Relaxed surfaces of Sc3C4 (P4/mnc)

Miller indices refer to the conventional cell with roughly a = 7.5 Å, c = 15.1 Å. A slab's termination, or an adsorbate's site, needn't be the most stable one. Unless it was free, the lattice is the bulk crystal's, which may come from another functional.

A (100) slab (80 C and 60 Sc atoms), relaxed in r2SCAN:
140
Lattice="7.5023 0 0 0 15.0341 0 0 0 32.2033" pbc="T T F"
Sc 1.288 0 7.657
C 6.777 0 8.232
Sc 6.654 2.177 8.443
Sc 6.654 12.857 8.443
C 4.427 2.239 8.895
C 4.427 12.795 8.895
Sc 4.516 0 9.091
C 4.764 3.459 9.313
C 4.764 11.575 9.313
C 2.253 0 9.571
Sc 2.249 2.184 9.74
Sc 2.249 12.85 9.74
C 5.342 4.397 9.999
C 5.342 10.637 9.999
C 0.11 6.893 10.205
C 0.11 8.141 10.205
C 0.084 2.369 10.412
C 0.084 12.665 10.412
Sc 0.029 0 10.521
Sc 7.459 4.688 10.636
Sc 7.459 10.346 10.636
Sc 5.331 2.209 11.236
Sc 5.331 12.825 11.236
C 5.232 0 11.256
C 2.224 4.978 11.311
Sc 2.262 7.517 11.337
C 2.224 10.056 11.311
C 2.597 3.758 11.649
C 2.597 11.276 11.649
C 3.019 2.503 11.901
C 3.019 12.531 11.901
Sc 3.058 0 12.02
Sc 4.485 5.386 11.983
C 4.389 7.517 11.997
Sc 4.485 9.648 11.983
Sc 0.789 2.148 12.64
Sc 0.789 12.886 12.64
C 0.812 0 12.727
Sc 6.739 7.517 12.742
C 6.762 5.072 12.789
C 6.762 9.962 12.789
C 6.407 3.808 13.075
C 6.407 11.226 13.075
C 1.437 7.517 13.399
Sc 6 0 13.51
C 6.086 2.573 13.463
Sc 1.607 5.36 13.532
Sc 1.607 9.674 13.532
C 6.086 12.461 13.463
C 3.768 0.649 14.223
Sc 3.752 2.814 14.219
C 3.757 5.157 14.246
Sc 3.762 7.517 14.237
C 3.757 9.877 14.246
Sc 3.752 12.22 14.219
C 3.768 14.385 14.223
C 1.447 2.52 14.947
C 1.447 12.514 14.947
Sc 1.524 0 14.953
Sc 5.898 5.352 14.977
C 6.032 7.517 14.999
Sc 5.898 9.682 14.977
C 1.13 3.753 15.357
C 1.13 11.282 15.357
C 6.709 0 15.69
C 0.739 4.986 15.691
Sc 0.722 7.517 15.749
C 0.739 10.048 15.691
Sc 6.765 2.158 15.819
Sc 6.765 12.876 15.819
Sc 3.014 5.359 16.384
Sc 3.014 9.675 16.384
Sc 4.473 0 16.454
C 4.49 2.531 16.512
C 2.958 7.517 16.514
C 4.49 12.503 16.512
C 4.881 3.764 16.846
C 4.881 11.27 16.846
C 2.28 0 17.204
Sc 2.147 2.165 17.226
Sc 2.147 12.869 17.226
C 5.198 4.997 17.256
Sc 5.276 7.517 17.25
C 5.198 10.037 17.256
Sc 0.01 0 17.966
C 0.006 2.36 17.957
Sc 0.001 4.703 17.984
C 0.017 6.868 17.98
C 0.017 8.166 17.98
Sc 0.001 10.331 17.984
C 0.006 12.674 17.957
Sc 5.358 2.157 18.672
C 2.335 4.944 18.74
Sc 2.249 7.517 18.693
C 2.335 10.09 18.74
Sc 5.358 12.877 18.672
C 5.188 0 18.804
C 2.656 3.709 19.129
C 2.656 11.325 19.129
C 3.011 2.445 19.415
C 3.011 12.589 19.415
Sc 2.988 0 19.462
C 4.563 7.517 19.476
Sc 4.54 5.369 19.564
Sc 4.54 9.665 19.564
C 0.638 0 20.206
Sc 0.734 2.131 20.22
Sc 6.809 7.517 20.183
Sc 0.734 12.903 20.22
C 6.77 5.014 20.302
C 6.77 10.02 20.302
C 6.348 3.759 20.554
C 6.348 11.275 20.554
Sc 6.013 0 20.866
C 5.975 2.539 20.892
C 1.481 7.517 20.947
C 5.975 12.495 20.892
Sc 1.58 5.308 20.967
Sc 1.58 9.726 20.967
Sc 3.708 2.829 21.567
Sc 3.708 12.205 21.567
Sc 3.78 7.517 21.683
C 3.835 5.148 21.792
C 3.835 9.886 21.792
C 3.861 0.624 21.999
C 3.861 14.41 21.999
C 1.591 3.12 22.204
C 1.591 11.914 22.204
Sc 6.001 5.333 22.464
Sc 6.001 9.701 22.464
C 6.005 7.517 22.633
C 1.013 4.058 22.89
C 1.013 10.976 22.89
Sc 0.765 7.517 23.112
C 0.676 5.278 23.309
C 0.676 9.756 23.309
Sc 2.902 5.34 23.76
Sc 2.902 9.694 23.76
C 3.026 7.517 23.972
Sc 5.039 7.517 24.546
